Relaxed surfaces of SeGa2Ge3 (I-4m2)

Miller indices refer to the conventional cell with roughly a = 4.1 Å, c = 16.9 Å. A slab's termination, or an adsorbate's site, needn't be the most stable one. Unless it was free, the lattice is the bulk crystal's, which may come from another functional.

A (001) slab (8 Ga, 12 Ge and 4 Se atoms), relaxed in r2SCAN+rVV10:
24
Lattice="5.767 0 0 0 5.767 0 0 0 30.7201" pbc="T T F"
Se 0 0 6.86
Ga 1.152 1.152 8.561
Ga 4.615 4.615 8.561
Ge 2.883 0 9.741
Ge 0 2.883 9.741
Ge 4.315 1.452 11.158
Ge 1.452 4.315 11.158
Ge 0 0 12.54
Ge 2.883 2.883 12.582
Ga 1.431 1.431 13.815
Ga 4.336 4.336 13.815
Se 2.883 0 15.36
Se 0 2.883 15.36
Ga 4.315 1.452 16.905
Ga 1.452 4.315 16.905
Ge 0 0 18.138
Ge 2.883 2.883 18.18
Ge 1.431 1.431 19.562
Ge 4.336 4.336 19.562
Ge 2.883 0 20.979
Ge 0 2.883 20.979
Ga 4.035 1.732 22.159
Ga 1.732 4.035 22.159
Se 2.883 2.883 23.86

A (001) slab (8 Ga, 12 Ge and 4 Se atoms), relaxed in r2SCAN+rVV10 with the first 10 atoms held:
24
Lattice="4.0779 0 0 0 8.1557 0 0 0 29.466" pbc="T T F"
Se 0 0 12.564
Se 0 4.078 12.564
Ga 2.039 0 14.106
Ga 2.039 4.078 14.106
Ge 2.039 2.039 15.36
Ge 2.039 6.117 15.36
Ge 0 2.039 16.759
Ge 0 6.117 16.759
Ge 0 0 18.158
Ge 0 4.078 18.158
Ge 0 4.595 6.719
Ge 0 6.944 7.535
Ge 2.039 4.197 8.206
Ge 2.039 8.075 8.337
Ge 2.039 2.093 9.599
Ge 2.039 6.029 9.88
Ga 0 2.038 10.916
Ga 0 6.132 11.108
Ga 2.039 4.133 19.422
Ga 2.039 8.096 19.4
Se 2.039 2.02 20.997
Se 2.039 6.127 20.979
Ga 0 0.687 21.911
Ga 0 6.223 22.806

A (116) slab (12 Ga, 18 Ge and 6 Se atoms), relaxed in r2SCAN+rVV10:
36
Lattice="5.767 0 0 0 12.0509 0 0 0 24.1839" pbc="T T F"
Ge 3.227 5.707 6.644
Ge 2.896 9.556 6.634
Se 2.805 1.607 7.084
Ga 1.767 3.931 7.479
Ge 1.755 7.532 7.467
Ga 1.761 11.491 7.566
Ga 4.189 9.511 8.756
Ge 5.705 3.655 9.034
Ge 4.194 5.628 9.03
Ga 4.225 1.753 9.117
Ge 5.669 7.607 9.067
Se 5.6 11.641 9.132
Ga 1.331 7.507 11.039
Se 2.797 9.581 11.029
Ge 2.808 1.592 11.059
Ge 1.33 3.583 11.094
Ge 2.784 5.583 11.067
Ga 1.378 11.704 11.228
Ga 4.262 5.452 12.956
Ge 4.213 1.522 13.089
Ge 5.691 3.513 13.125
Ga 4.215 9.649 13.145
Ge 5.667 11.572 13.117
Se 5.68 7.575 13.154
Ga 1.342 3.352 15.067
Se 2.717 5.515 15.052
Ge 2.785 9.548 15.116
Ge 2.822 1.45 15.15
Ge 1.311 11.528 15.154
Ga 1.305 7.644 15.428
Ga 4.645 5.665 16.618
Ga 4.65 1.174 16.705
Ge 4.638 9.624 16.716
Se 5.688 3.497 17.1
Ge 0.012 7.6 17.55
Ge 0.343 11.449 17.54

A (105) slab (20 Ga, 30 Ge and 10 Se atoms), relaxed in r2SCAN+rVV10 with the first 24 atoms held:
60
Lattice="8.1557 0 0 -2.0389 13.2032 0 0 0 26.8965" pbc="T T F"
Se 0 10.663 11.289
Se 4.078 10.663 11.289
Ga 0 8.109 11.394
Ga 4.078 8.109 11.394
Ge 0 0.811 12.153
Ge 4.078 0.811 12.153
Ga 2.039 11.643 12.48
Ga 6.117 11.643 12.48
Ge 2.039 4.163 13.017
Ge 6.117 4.163 13.017
Ge 2.039 1.7 13.233
Ge 6.117 1.7 13.233
Se 0 7.514 13.881
Se 4.078 7.514 13.881
Ga 0 4.96 13.986
Ga 4.078 4.96 13.986
Ge 2.039 10.865 14.744
Ge 6.117 10.865 14.744
Ga 2.039 8.494 15.071
Ga 6.117 8.494 15.071
Ge 2.039 1.015 15.609
Ge 6.117 1.015 15.609
Ge 0 11.754 15.824
Ge 4.078 11.754 15.824
Ge -0.039 7.312 6.4
Ge 2.055 10.212 7.309
Ga 0.014 5.33 7.694
Ga 3.948 6.305 7.994
Ge 6.144 7.681 8.041
Ge 1.891 7.817 8.048
Ge 6.057 10.074 8.442
Se 2.051 0.448 8.584
Se 6.114 0.485 8.591
Ga 0.193 11.145 8.665
Ga 3.819 11.211 8.712
Ge 4.062 4.043 9.35
Ge 0.018 3.825 9.582
Ga 4.071 1.494 9.74
Ga 0.015 1.347 9.771
Ge 2.021 7.237 10.464
Ge 6.136 7.217 10.5
Ge 6.092 4.737 10.632
Ge 2.061 4.777 10.658
Se -0.043 4.405 16.482
Se 4.073 4.388 16.471
Ga -0.008 1.833 16.571
Ga 4.085 1.828 16.568
Ga 6.077 5.611 17.162
Ge 1.921 7.638 17.484
Ge 6.205 7.996 17.533
Ga 2.035 5.065 18.027
Ge 3.981 8.813 18.167
Ge 0.019 11.032 18.221
Ge 4.058 11.292 18.296
Ga 6.224 12.323 18.738
Ga 1.928 12.376 18.748
Ge 0.062 8.618 18.938
Se -0.01 1.563 19.042
Se 4.072 1.607 19.047
Ge 2.02 2.924 19.834

A (112) slab (10 Ga, 15 Ge and 5 Se atoms), relaxed in r2SCAN+rVV10 with the first 12 atoms held:
30
Lattice="5.767 0 0 0 8.8717 0 0 0 27.5282" pbc="T T F"
Ga 1.442 6.008 11.422
Ge 0 1.707 11.468
Ga 4.325 0.052 12.424
Ge 2.883 4.353 12.377
Ge 1.442 2.561 13.286
Se 0 6.997 13.286
Ga 4.325 5.07 14.148
Ge 2.883 0.77 14.195
Ge 0 3.416 15.104
Ga 1.442 7.987 15.151
Ge 4.325 1.624 16.013
Se 2.883 6.06 16.013
Ge 1.242 4.177 7.518
Ga 5.193 2.425 7.761
Se 0.202 8.855 7.839
Ge 2.93 2.686 8.656
Ga 4.781 7.172 9.064
Ge 0.094 5.087 9.571
Ga 1.563 1.01 9.709
Ge 4.276 3.502 10.59
Se 2.926 7.898 10.59
Ga 1.378 4.207 16.882
Ge 5.756 8.67 16.932
Ge 2.853 2.571 17.798
Ga 4.397 6.817 17.923
Ge 1.42 0.747 18.727
Se 0.127 5.103 18.827
Ga 4.689 2.935 19.316
Ge 3.582 8.555 19.405
Ge 5.473 1.022 20.64
